Relaxed point defects in C2N9B9 (Pm)

Each is one defect in a periodic cell, named by the atoms that it adds and removes. Nearby atoms may have rearranged, and its site needn't be the most stable one. Unless it was free, the lattice is the bulk crystal's, which may come from another functional.

One B vacancy (B80C18N81, charge -1), loosely relaxed in r2SCAN+rVV10:
179
Lattice="-4.3483 0 9.8028 11.5288 0 3.2431 0 12.4888 0" pbc="T T T"
N 7.904 1.245 3.248
C 10.832 1.211 3.229
N 10.121 2.441 3.234
B 8.662 2.467 3.244
N 7.944 3.729 3.248
B 10.834 3.72 3.225
B 8.662 4.984 3.245
N 10.101 4.976 3.236
N 7.943 6.241 3.246
B 10.82 6.237 3.229
B 8.661 7.497 3.243
N 10.102 7.503 3.235
N 7.945 8.753 3.245
B 10.831 8.758 3.237
B 8.662 10.015 3.243
N 10.122 10.039 3.235
N 7.905 11.236 3.246
C 10.834 11.272 3.233
B 8.614 12.486 3.248
C 10.121 12.484 3.224
C -0.058 0.002 3.278
N 1.364 0.001 3.287
B 4.297 -0.001 3.272
C -0.752 1.225 3.28
N 3.569 1.243 3.272
B 6.465 1.247 3.262
B 2.118 1.251 3.28
B 0.002 2.528 3.283
N 1.439 2.514 3.28
B 4.305 2.493 3.27
N 5.75 2.495 3.262
B 6.495 3.736 3.26
N -0.726 3.763 3.279
B 2.163 3.756 3.272
N 3.603 3.75 3.265
B -0.007 5.005 3.274
N 1.439 5.001 3.266
B 4.334 4.994 3.263
N 5.778 4.991 3.257
N -0.732 6.246 3.266
B 2.165 6.244 3.265
N 3.611 6.244 3.26
B 6.501 6.242 3.256
B -0.007 7.485 3.268
N 1.439 7.489 3.264
B 4.334 7.492 3.262
N 5.778 7.494 3.255
N -0.727 8.73 3.267
B 2.162 8.734 3.271
N 3.602 8.736 3.264
B 6.495 8.748 3.255
B 0.001 9.966 3.276
N 1.438 9.976 3.278
B 4.305 9.994 3.267
N 5.75 9.989 3.257
B 2.118 11.24 3.279
N 3.569 11.244 3.271
B 6.466 11.237 3.26
C -0.753 11.268 3.274
N 5.741 12.486 3.263
C -1.51 -0.001 6.545
B 2.827 0.014 6.537
N 4.273 0.01 6.529
B 7.147 0.008 6.536
C 8.655 0.004 6.507
C -2.211 1.195 6.539
C 9.368 1.219 6.52
B 0.629 1.268 6.542
N 2.09 1.258 6.535
B 4.997 1.258 6.541
N 6.437 1.256 6.535
N 8.658 2.448 6.526
B -1.552 2.543 6.525
N -0.068 2.53 6.532
B 2.829 2.503 6.534
N 4.279 2.504 6.533
B 5.028 3.742 6.541
N 6.478 3.736 6.537
B 9.365 3.728 6.543
N -2.213 3.789 6.491
B 0.67 3.762 6.523
N 2.122 3.757 6.523
B -1.527 5.027 6.508
N -0.047 5.005 6.511
B 2.862 4.997 6.527
N 4.309 4.996 6.526
N 8.638 4.984 6.522
B 0.692 6.247 6.521
N 2.143 6.246 6.52
B 5.036 6.245 6.53
N 6.478 6.247 6.523
B 9.352 6.244 6.523
N -2.165 6.298 6.514
B -1.444 7.512 6.524
N -0.004 7.504 6.524
B 2.871 7.496 6.525
N 4.315 7.498 6.518
B 7.194 7.502 6.524
N 8.637 7.51 6.514
N -2.164 8.749 6.528
B 0.717 8.745 6.536
N 2.152 8.746 6.526
B 5.03 8.755 6.521
N 6.481 8.76 6.511
B 9.364 8.766 6.516
B -1.44 9.978 6.542
N -0.004 9.984 6.548
B 2.85 10.004 6.53
N 4.292 9.999 6.518
B 7.194 10.023 6.516
N 8.657 10.047 6.508
B 0.665 11.249 6.548
B 5.001 11.25 6.526
N 6.44 11.246 6.514
C -2.196 11.259 6.542
N 2.114 11.253 6.535
C 9.368 11.28 6.511
N -0.09 0.004 6.557
B 7.196 2.477 6.557
B 7.196 4.989 6.553
N 7.241 5.101 9.743
C 7.207 12.438 9.735
C -3.638 1.219 9.795
B -0.766 1.247 9.801
N 0.685 1.241 9.799
B 3.585 1.24 9.782
N 5.017 1.231 9.763
C 7.897 1.189 9.756
N 7.242 2.334 9.752
B -2.882 2.523 9.786
N -1.446 2.509 9.8
B 1.431 2.49 9.793
N 2.876 2.492 9.785
B 5.822 2.454 9.762
B -0.718 3.749 9.789
N 0.723 3.744 9.79
B 3.644 3.729 9.778
N 5.091 3.718 9.763
N -3.611 3.755 9.801
B -2.891 4.995 9.78
N -1.444 4.993 9.787
B 1.463 4.984 9.787
N 2.907 4.981 9.779
B 5.839 4.966 9.757
N -3.615 6.238 9.793
B -0.716 6.234 9.79
N 0.73 6.231 9.788
B 3.629 6.232 9.776
N 5.068 6.239 9.765
B 7.922 6.291 9.756
B -2.891 7.476 9.795
N -1.446 7.477 9.798
B 1.448 7.481 9.79
N 2.89 7.483 9.779
B 5.764 7.502 9.765
N 7.196 7.552 9.758
N -3.611 8.722 9.799
B -0.726 8.724 9.806
N 0.712 8.726 9.798
B 3.596 8.742 9.778
N 5.039 8.753 9.765
B 7.931 8.778 9.766
B -2.883 9.958 9.807
N -1.448 9.969 9.819
B 1.409 9.986 9.797
N 2.848 9.981 9.783
B 5.756 10.009 9.763
N 7.215 10.035 9.759
B -0.772 11.234 9.81
N 0.677 11.238 9.803
B 3.563 11.228 9.78
N 4.995 11.222 9.761
C -3.637 11.262 9.804
C 7.926 11.255 9.759
C -2.943 12.487 9.802
N -1.522 12.485 9.816
B 1.407 12.484 9.798
N 2.847 12.48 9.787
B 5.71 12.468 9.76

One B vacancy (B80C18N81, charge -3), loosely relaxed in r2SCAN+rVV10:
179
Lattice="-4.3483 0 9.8028 11.5288 0 3.2431 0 12.4888 0" pbc="T T T"
B 10.877 3.73 3.147
N 10.14 2.455 3.249
B 6.501 3.74 3.233
N 7.953 3.735 3.237
B 4.343 4.992 3.244
B 8.676 4.985 3.246
N 10.114 4.977 3.236
C -0.043 0.003 3.329
N 1.377 0.002 3.326
B 4.306 0.007 3.272
N 5.751 0.005 3.269
B 8.62 0.007 3.283
C 10.122 0.008 3.291
C -0.739 1.224 3.34
N 3.581 1.247 3.274
C 10.849 1.222 3.287
B 2.132 1.255 3.303
B 6.476 1.258 3.263
N 7.916 1.257 3.271
B 0.018 2.528 3.346
N 1.451 2.514 3.318
B 4.316 2.502 3.252
N 5.761 2.499 3.265
B 8.681 2.48 3.252
N -0.711 3.761 3.335
B 2.178 3.757 3.3
N 3.612 3.753 3.289
B 0.008 5.004 3.335
N 1.451 5.002 3.302
N 5.787 4.996 3.256
N -0.718 6.245 3.324
B 2.176 6.242 3.286
N 3.619 6.244 3.258
B 6.507 6.241 3.252
N 7.95 6.242 3.264
B 10.83 6.239 3.275
B 0.006 7.483 3.321
N 1.45 7.49 3.304
B 4.341 7.49 3.257
N 5.785 7.497 3.254
B 8.663 7.498 3.281
N 10.098 7.506 3.311
N -0.713 8.729 3.311
B 2.173 8.733 3.304
N 3.612 8.738 3.284
B 6.499 8.751 3.262
N 7.947 8.757 3.274
B 10.823 8.763 3.32
B 0.014 9.965 3.321
N 1.45 9.977 3.322
B 4.311 9.997 3.282
N 5.755 9.993 3.269
B 8.661 10.021 3.284
N 10.114 10.044 3.309
B 2.128 11.242 3.313
N 3.579 11.248 3.293
B 6.469 11.244 3.269
N 7.907 11.244 3.274
C -0.739 11.267 3.317
C 10.827 11.281 3.311
N -2.179 8.729 6.436
B 2.843 0.006 6.524
B 7.163 0.001 6.541
C 8.671 0.001 6.536
N 2.126 1.243 6.515
N 6.457 1.249 6.519
B 5.014 1.252 6.51
B 2.849 2.499 6.518
N 4.305 2.497 6.488
B 7.213 2.471 6.545
N 2.155 3.75 6.522
B 5.044 3.737 6.501
N 6.498 3.731 6.515
B 2.876 4.989 6.511
N 4.331 4.992 6.48
B 7.212 4.985 6.539
N 2.164 6.243 6.504
B 5.048 6.24 6.497
N 6.494 6.243 6.507
B -1.47 7.465 6.536
B 2.876 7.486 6.511
N 4.329 7.494 6.49
B 7.21 7.498 6.526
N 8.651 7.507 6.541
N 2.151 8.736 6.531
B 5.04 8.748 6.507
N 6.494 8.755 6.505
B -1.454 9.963 6.48
N -0.014 9.976 6.53
B 2.848 9.993 6.533
N 4.299 9.99 6.509
B 7.21 10.016 6.523
N 8.672 10.042 6.528
N 2.12 11.244 6.542
B 5.013 11.239 6.516
N 6.456 11.238 6.511
C -2.207 11.263 6.475
C 9.383 11.277 6.543
N 4.295 12.487 6.505
C -1.516 0.006 6.564
N -0.084 -0.001 6.61
C -2.197 1.222 6.65
C 9.384 1.216 6.568
B 0.662 1.276 6.643
N 8.674 2.446 6.563
B 9.385 3.726 6.597
N 8.652 4.98 6.56
B 0.704 6.216 6.628
B 9.369 6.241 6.577
N -2.184 6.251 6.601
N -0.014 7.486 6.58
B 0.702 8.724 6.552
B 9.38 8.762 6.551
B 0.66 11.246 6.563
B 0.699 3.753 6.72
N 0.008 2.507 6.797
N -2.186 3.756 6.817
N 0.009 5.001 6.781
B -1.457 2.512 7.226
B -1.467 5.01 7.218
N -1.562 2.29 8.844
N -1.564 5.223 8.823
B -2.85 2.494 9.403
B -2.873 5.047 9.354
B -0.776 6.248 9.437
B -0.815 1.243 9.463
N -3.586 3.766 9.462
N 0.676 6.236 9.628
B 5.704 0 9.711
N 4.999 1.246 9.715
N 0.636 1.252 9.669
B 3.549 1.262 9.729
N 2.844 2.495 9.711
B 5.767 2.47 9.725
B 3.579 3.737 9.716
N 5.044 3.73 9.715
N 2.869 4.993 9.702
B 5.766 4.984 9.714
N 7.198 4.984 9.733
B 3.581 6.228 9.713
N 5.033 6.243 9.7
B 7.928 6.243 9.741
B 1.399 7.464 9.737
B 5.746 7.496 9.7
N 7.184 7.51 9.668
N 5.021 8.752 9.724
B 7.914 8.76 9.684
B 5.74 10.014 9.717
N 7.197 10.035 9.682
N 4.985 11.238 9.729
C 7.918 11.269 9.696
C 7.211 12.482 9.678
B 1.365 0.028 9.766
N 2.823 0.004 9.776
C -3.625 1.241 9.847
C 7.935 1.209 9.761
N 7.22 2.44 9.753
B 1.348 2.565 9.793
B 7.974 3.726 9.839
B 1.374 4.93 9.778
N -3.62 6.236 9.799
B -2.903 7.48 9.839
N -1.469 7.489 9.831
N 2.857 7.488 9.753
N 0.69 8.734 9.811
B 3.567 8.741 9.761
B 1.384 9.994 9.812
N 2.832 9.99 9.785
N 0.658 11.247 9.827
B 3.541 11.245 9.771
C -2.947 0.001 9.864
N -3.626 8.729 9.905
B -0.747 8.725 9.878
B -2.897 9.965 9.915
N -1.467 9.975 9.941
B -0.79 11.244 9.888
C -3.649 11.269 9.896
N -1.54 12.487 9.86
N 0.688 3.754 10.001

One B vacancy (B80C18N81, charge -2, atomic moments summing to 0.8 μB), loosely relaxed in r2SCAN+rVV10:
179
Lattice="-4.3483 0 9.8028 11.5288 0 3.2431 0 12.4888 0" pbc="T T T"
B 4.315 2.499 3.236
N 5.762 2.501 3.234
B 6.507 3.741 3.23
N 7.959 3.735 3.239
B 10.882 3.731 3.173
N 3.613 3.753 3.245
B 4.343 4.995 3.229
N 5.789 4.994 3.227
N 10.121 4.977 3.245
N 3.621 6.245 3.249
B 6.511 6.242 3.243
N 5.788 7.495 3.245
C -0.045 0.002 3.325
N 1.376 0.001 3.32
B 4.307 0.006 3.265
N 5.752 0.006 3.256
B 8.624 0.009 3.28
C 10.128 0.01 3.285
C -0.74 1.224 3.336
N 3.58 1.248 3.259
C 10.852 1.224 3.278
B 2.129 1.254 3.292
B 6.478 1.257 3.25
N 7.918 1.259 3.261
B 0.015 2.528 3.335
N 1.45 2.514 3.3
B 8.684 2.479 3.255
N 10.147 2.458 3.251
N -0.713 3.761 3.329
B 2.174 3.757 3.276
B 0.007 5.004 3.325
N 1.45 5.002 3.286
B 8.681 4.986 3.253
N -0.719 6.245 3.32
B 2.175 6.244 3.277
N 7.954 6.242 3.258
B 10.832 6.242 3.276
B 0.006 7.483 3.317
N 1.45 7.49 3.298
B 4.343 7.492 3.254
B 8.666 7.5 3.279
N 10.102 7.507 3.306
N -0.714 8.729 3.311
B 2.174 8.734 3.301
N 3.614 8.738 3.279
B 6.5 8.752 3.259
N 7.949 8.757 3.269
B 10.825 8.766 3.316
B 0.014 9.965 3.32
N 1.45 9.977 3.32
B 4.313 9.997 3.279
N 5.759 9.995 3.263
B 8.661 10.022 3.282
N 10.116 10.047 3.304
B 2.129 11.242 3.31
N 3.58 11.248 3.287
B 6.472 11.245 3.264
N 7.911 11.247 3.269
C -0.74 11.267 3.316
C 10.829 11.281 3.305
B 2.839 0.004 6.515
B 7.16 0 6.534
C 8.668 0 6.534
N 2.118 1.242 6.506
N 6.453 1.249 6.513
B 5.01 1.25 6.498
B 2.845 2.496 6.494
N 4.3 2.496 6.473
B 7.21 2.471 6.539
N 2.149 3.748 6.502
B 5.041 3.737 6.487
N 6.494 3.731 6.511
B 2.872 4.989 6.489
N 4.326 4.991 6.468
B 7.209 4.986 6.536
N 2.158 6.242 6.497
B 5.044 6.24 6.489
N 6.49 6.243 6.506
B 2.874 7.486 6.504
N 4.325 7.494 6.485
B 7.207 7.498 6.525
N 8.649 7.507 6.542
N -2.184 8.727 6.457
N 2.147 8.734 6.531
B 5.038 8.748 6.503
N 6.492 8.755 6.504
B -1.459 9.963 6.492
N -0.021 9.974 6.54
B 2.845 9.992 6.529
N 4.295 9.99 6.506
B 7.208 10.017 6.52
N 8.67 10.042 6.528
N 2.115 11.244 6.542
B 5.01 11.239 6.509
N 6.452 11.238 6.507
C -2.211 11.266 6.491
C 9.381 11.276 6.542
N 4.289 12.487 6.497
C -1.519 0.007 6.592
C 9.381 1.215 6.565
B 0.656 1.272 6.635
N 8.671 2.445 6.562
B 9.382 3.726 6.59
N 8.649 4.98 6.56
B 0.7 6.217 6.623
B 9.367 6.242 6.572
B -1.473 7.466 6.569
N -0.018 7.485 6.593
B 0.7 8.724 6.554
B 9.379 8.762 6.55
B 0.657 11.242 6.566
N -0.088 12.486 6.622
C -2.204 1.221 6.703
B 0.695 3.754 6.698
N -2.19 6.252 6.67
N 0.003 2.507 6.8
N 0.003 5 6.788
N -2.189 3.756 6.86
B -1.453 2.514 7.234
B -1.464 5.009 7.233
N -1.516 2.332 8.922
N -1.528 5.191 8.892
B -2.84 2.506 9.446
B -2.861 5.045 9.402
B -0.779 6.27 9.445
B -0.816 1.223 9.475
N -3.569 3.768 9.512
N 0.635 1.219 9.642
N 0.673 6.264 9.598
B 5.701 0.003 9.729
N 4.988 1.25 9.741
B 3.544 1.251 9.746
B 1.352 2.483 9.669
N 2.829 2.494 9.716
N 0.752 3.745 9.743
B 3.572 3.736 9.724
N 5.029 3.729 9.743
B 1.376 5 9.651
N 2.852 4.99 9.708
B 5.757 4.983 9.747
B 3.576 6.236 9.73
N 5.022 6.238 9.727
B 1.41 7.486 9.737
B 5.743 7.493 9.722
N 7.18 7.506 9.701
N 5.025 8.751 9.736
B 7.91 8.758 9.705
B 5.744 10.013 9.728
N 7.199 10.036 9.697
N 4.991 11.238 9.737
C 7.914 11.272 9.715
C 7.207 12.486 9.703
C -2.946 0 9.844
B 1.377 0 9.766
C -3.62 1.239 9.823
C 7.928 1.212 9.804
N 7.212 2.444 9.8
B 5.76 2.471 9.758
N 7.189 4.981 9.783
N -3.614 6.24 9.792
B 7.921 6.241 9.792
B -2.902 7.486 9.833
N -1.466 7.499 9.824
N 2.859 7.493 9.757
N 0.693 8.739 9.826
B 3.576 8.745 9.77
B 1.394 9.992 9.829
N 2.838 9.99 9.796
N 0.661 11.238 9.841
B 3.552 11.239 9.779
N -1.536 12.478 9.84
N 2.826 12.485 9.779
B 7.965 3.726 9.883
N -3.624 8.731 9.899
B -0.744 8.732 9.882
B -2.896 9.966 9.911
N -1.465 9.976 9.94
B -0.787 11.236 9.887
C -3.646 11.27 9.885

One C vacancy (B81C17N81, charge +2), loosely relaxed in r2SCAN+rVV10:
179
Lattice="-4.3483 0 9.8028 11.5288 0 3.2431 0 12.4888 0" pbc="T T T"
N 5.74 -0.001 3.247
B 8.606 -0.001 3.213
C 10.118 -0.001 3.151
B 6.459 1.25 3.245
N 7.903 1.248 3.217
C 10.832 1.215 3.178
N 10.124 2.442 3.185
N 5.748 2.497 3.246
B 8.656 2.471 3.22
B 6.491 3.738 3.245
N 7.946 3.731 3.229
B 10.833 3.727 3.22
N -0.728 3.761 3.246
B -0.005 5.005 3.245
N 1.438 5 3.247
N 5.779 4.993 3.246
B 8.66 4.988 3.235
N 10.105 4.979 3.221
N -0.733 6.244 3.245
B 2.167 6.244 3.249
N 3.611 6.244 3.249
B 6.5 6.244 3.246
N 7.946 6.244 3.234
B 10.823 6.244 3.233
B -0.005 7.483 3.246
N 1.438 7.487 3.247
N 5.779 7.494 3.245
B 8.66 7.5 3.234
N 10.105 7.508 3.22
N -0.728 8.727 3.247
B 6.491 8.75 3.244
N 7.945 8.756 3.227
B 10.834 8.76 3.219
N 5.748 9.991 3.245
B 8.656 10.016 3.219
N 10.124 10.045 3.182
B 6.459 11.238 3.244
N 7.903 11.238 3.216
C 10.832 11.272 3.176
C -0.059 -0.001 3.254
N 1.359 0 3.268
B 4.293 -0.001 3.256
C -0.756 1.223 3.255
N 3.566 1.243 3.254
B 2.116 1.251 3.259
B 0.001 2.526 3.251
N 1.435 2.513 3.258
B 4.302 2.494 3.254
B 2.163 3.756 3.253
N 3.602 3.751 3.251
B 4.334 4.995 3.252
B 4.334 7.492 3.251
B 2.163 8.732 3.253
N 3.601 8.736 3.25
B 0.001 9.961 3.251
N 1.435 9.975 3.258
B 4.301 9.993 3.253
B 2.116 11.237 3.259
N 3.566 11.245 3.254
C -0.756 11.265 3.256
B 2.829 -0.001 6.536
N 4.27 -0.001 6.535
B 7.144 0 6.502
C 8.651 -0.001 6.484
N 2.093 1.241 6.54
B 4.995 1.25 6.522
N 6.435 1.248 6.521
C 9.365 1.214 6.488
N 8.654 2.445 6.494
B -1.459 2.54 6.549
N -0.037 2.506 6.547
B 2.839 2.493 6.531
N 4.281 2.496 6.53
B 7.192 2.472 6.5
N 2.136 3.746 6.53
B 5.027 3.738 6.518
N 6.478 3.732 6.516
B 9.366 3.726 6.489
N -2.177 3.765 6.541
B 0.705 3.756 6.535
B -1.443 5.014 6.533
N -0.013 4.999 6.527
B 2.871 4.994 6.524
N 4.311 4.991 6.523
B 7.194 4.989 6.504
N 8.635 4.98 6.498
N -2.179 6.244 6.532
B 0.716 6.244 6.526
N 2.152 6.244 6.525
B 5.033 6.244 6.516
N 6.475 6.244 6.512
B 9.354 6.244 6.492
B -1.444 7.475 6.533
N -0.014 7.489 6.527
B 2.871 7.494 6.524
N 4.312 7.497 6.523
B 7.194 7.498 6.504
N 8.635 7.508 6.499
N -2.177 8.724 6.543
B 0.705 8.732 6.535
N 2.136 8.742 6.53
B 5.028 8.75 6.518
N 6.478 8.756 6.517
B 9.366 8.762 6.49
N -0.038 9.982 6.547
B 2.839 9.995 6.531
N 4.281 9.992 6.53
B 7.193 10.016 6.501
N 8.654 10.042 6.496
N 2.092 11.247 6.54
B 4.995 11.238 6.522
N 6.436 11.24 6.521
C 9.365 11.273 6.489
C -1.501 -0.001 6.589
N -0.131 -0.001 6.572
C -2.248 1.205 6.586
B 0.658 1.261 6.551
B -1.459 9.948 6.551
B 0.657 11.226 6.551
C -2.248 11.283 6.589
C -3.634 1.221 9.748
C -3.634 11.266 9.745
C -2.936 -0.001 9.758
N -1.517 -0.001 9.771
B 1.421 -0.001 9.806
N 2.881 -0.001 9.815
N 0.694 1.239 9.79
B 3.59 1.242 9.828
B -0.759 1.251 9.797
B -2.877 2.526 9.786
N -1.442 2.51 9.792
B 1.426 2.489 9.804
N 2.882 2.487 9.805
B 5.749 2.503 9.843
N 7.217 2.459 9.841
N 0.725 3.745 9.794
B 3.595 3.741 9.808
N 5.05 3.737 9.811
N -3.607 3.758 9.774
B -0.716 3.753 9.802
B 7.939 3.774 9.807
B -2.886 5.004 9.796
N -1.442 4.997 9.79
B 1.442 4.995 9.8
N 2.886 4.99 9.795
B 5.755 4.999 9.803
N 7.194 4.989 9.794
N -3.611 6.244 9.786
B -0.72 6.244 9.799
N 0.723 6.244 9.793
B 3.597 6.244 9.799
N 5.041 6.244 9.795
B 7.917 6.245 9.788
B -2.885 7.483 9.795
N -1.441 7.491 9.79
B 1.442 7.492 9.799
N 2.887 7.497 9.794
B 5.755 7.489 9.804
N 7.193 7.5 9.796
N -3.606 8.729 9.773
B -0.716 8.734 9.802
N 0.725 8.742 9.793
B 3.595 8.746 9.809
B 7.938 8.715 9.81
N 5.05 8.751 9.812
B -2.877 9.961 9.784
N -1.442 9.977 9.791
B 1.427 9.998 9.803
N 2.883 10 9.805
B 5.749 9.985 9.846
N 7.217 10.03 9.845
B -0.76 11.237 9.797
N 0.694 11.248 9.79
B 3.591 11.245 9.828
B 5.712 0 9.907
N 5.075 1.242 9.852
C 7.936 1.34 9.862
N 5.076 11.246 9.853
C 7.935 11.15 9.868

One C vacancy (B81C17N81, charge -2), loosely relaxed in r2SCAN+rVV10:
179
Lattice="-4.3483 0 9.8028 11.5288 0 3.2431 0 12.4888 0" pbc="T T T"
N -0.734 3.729 3.24
B 10.847 3.761 3.233
B -0.018 4.971 3.241
N 1.435 4.982 3.232
N 10.116 5.017 3.237
B 2.161 6.228 3.245
N 3.611 6.24 3.243
B 10.835 6.282 3.236
N 10.117 7.545 3.25
B 4.302 -0.001 3.302
N 5.749 0.009 3.309
B 8.628 0.025 3.302
C 10.138 0.035 3.269
C -0.76 1.193 3.315
B 2.118 1.234 3.284
N 3.573 1.24 3.285
C 10.853 1.25 3.26
B 6.477 1.262 3.315
N 7.918 1.271 3.296
B -0.005 2.494 3.277
N 1.439 2.496 3.262
B 4.312 2.491 3.283
N 5.758 2.505 3.286
B 8.675 2.495 3.283
N 10.139 2.48 3.254
B 2.162 3.738 3.252
N 3.606 3.747 3.254
B 6.504 3.747 3.29
N 7.957 3.755 3.267
B 4.338 4.993 3.259
N 5.784 5.002 3.259
B 8.672 5.011 3.257
N -0.745 6.212 3.252
B 6.507 6.255 3.262
N 7.953 6.267 3.253
B -0.02 7.455 3.266
N 1.433 7.471 3.251
B 4.335 7.492 3.257
N 5.783 7.505 3.255
B 8.672 7.526 3.261
N -0.739 8.696 3.283
B 2.158 8.721 3.269
N 3.603 8.733 3.26
B 6.502 8.764 3.274
N 7.956 8.78 3.27
B 10.85 8.805 3.26
B -0.012 9.941 3.298
N 1.432 9.959 3.285
B 4.307 9.995 3.281
N 5.756 10.001 3.282
B 8.676 10.045 3.285
N 10.139 10.079 3.273
C -0.761 11.238 3.314
B 2.115 11.226 3.292
N 3.571 11.241 3.287
B 6.474 11.253 3.306
N 7.916 11.261 3.299
C 10.855 11.316 3.272
C -0.067 12.463 3.307
N 1.363 12.47 3.297
N -2.304 3.665 6.325
B -1.736 2.314 6.445
N 4.26 4.918 6.404
B 5.002 6.164 6.424
N 6.448 6.191 6.408
C -2.497 0.926 6.527
B 0.585 1.162 6.541
N 2.054 1.169 6.531
N -0.201 2.369 6.508
B 2.797 2.412 6.516
N 4.245 2.433 6.537
B 0.577 3.611 6.491
N 2.049 3.645 6.477
B 5.011 3.673 6.464
N 6.441 3.686 6.486
B -1.541 4.884 6.45
N -0.091 4.888 6.493
B 2.809 4.89 6.455
B 7.155 4.917 6.463
N 8.613 4.935 6.526
B 0.66 6.13 6.503
N 2.108 6.148 6.478
N -2.21 6.17 6.49
B 9.33 6.194 6.51
B -1.47 7.393 6.527
N -0.028 7.39 6.521
B 2.849 7.398 6.483
N 4.291 7.419 6.454
B 7.169 7.445 6.467
N 8.617 7.463 6.495
B 0.708 8.634 6.534
N 2.141 8.647 6.508
B 5.009 8.682 6.486
N 6.46 8.703 6.484
B 9.347 8.727 6.531
B 2.831 9.918 6.516
N 4.273 9.924 6.503
B 7.176 9.975 6.537
N 8.641 10.003 6.547
N 2.096 11.166 6.53
B 4.981 11.184 6.536
B 2.804 12.422 6.53
N 4.248 12.426 6.528
B 4.989 1.189 6.603
C 9.351 1.193 6.632
B 9.346 3.666 6.563
N -2.163 8.638 6.562
B -1.416 9.855 6.591
N 0.011 9.873 6.57
C -2.132 11.116 6.626
B 0.647 11.157 6.562
N 6.42 11.191 6.552
C 9.352 11.25 6.583
C -1.54 12.369 6.592
N -0.116 12.4 6.586
C 8.639 12.454 6.633
N 6.403 1.194 6.736
N 8.656 2.406 6.687
B 7.118 12.46 6.675
B 7.155 2.455 7.133
N 7.038 2.739 8.717
B 5.756 2.635 9.333
B 7.801 3.782 9.313
N 5.122 1.362 9.607
B 6.012 0.191 9.713
B 3.679 1.336 9.747
N 5.015 3.842 9.691
N 7.148 5.042 9.674
B 5.725 5.082 9.704
C -2.916 0.05 9.829
N -1.49 0.059 9.844
B 1.479 0.081 9.825
N 2.935 0.094 9.81
C 7.61 0.123 9.759
C -3.616 1.268 9.817
B -0.734 1.308 9.816
N 0.722 1.31 9.823
B -2.86 2.571 9.788
N -1.422 2.569 9.806
B 1.456 2.559 9.809
N 2.898 2.567 9.782
N -3.592 3.806 9.776
B -0.701 3.813 9.797
N 0.737 3.816 9.812
B 3.598 3.827 9.786
B -2.873 5.052 9.775
N -1.428 5.061 9.784
B 1.448 5.073 9.818
N 2.878 5.082 9.827
N -3.597 6.295 9.784
B -0.706 6.312 9.798
N 0.734 6.327 9.81
B 3.599 6.334 9.808
N 5.026 6.339 9.784
B 7.884 6.256 9.754
B -2.869 7.54 9.801
N 7.192 7.533 9.8
N -1.423 7.559 9.807
B 1.464 7.58 9.815
N 2.9 7.594 9.812
B 5.762 7.579 9.795
N -3.589 8.78 9.816
B -0.688 8.81 9.828
N 0.755 8.831 9.823
B 3.637 8.849 9.805
N 5.075 8.849 9.801
B 7.94 8.765 9.806
B -2.854 10.021 9.83
B 1.483 10.092 9.822
N 2.94 10.111 9.807
B 5.826 10.107 9.796
N 7.258 10.055 9.807
C -3.613 11.315 9.837
B -0.726 11.308 9.837
N 0.733 11.328 9.834
C 8.019 11.256 9.819
B 3.712 11.365 9.795
N 5.179 11.393 9.773
N -1.415 10.043 9.854
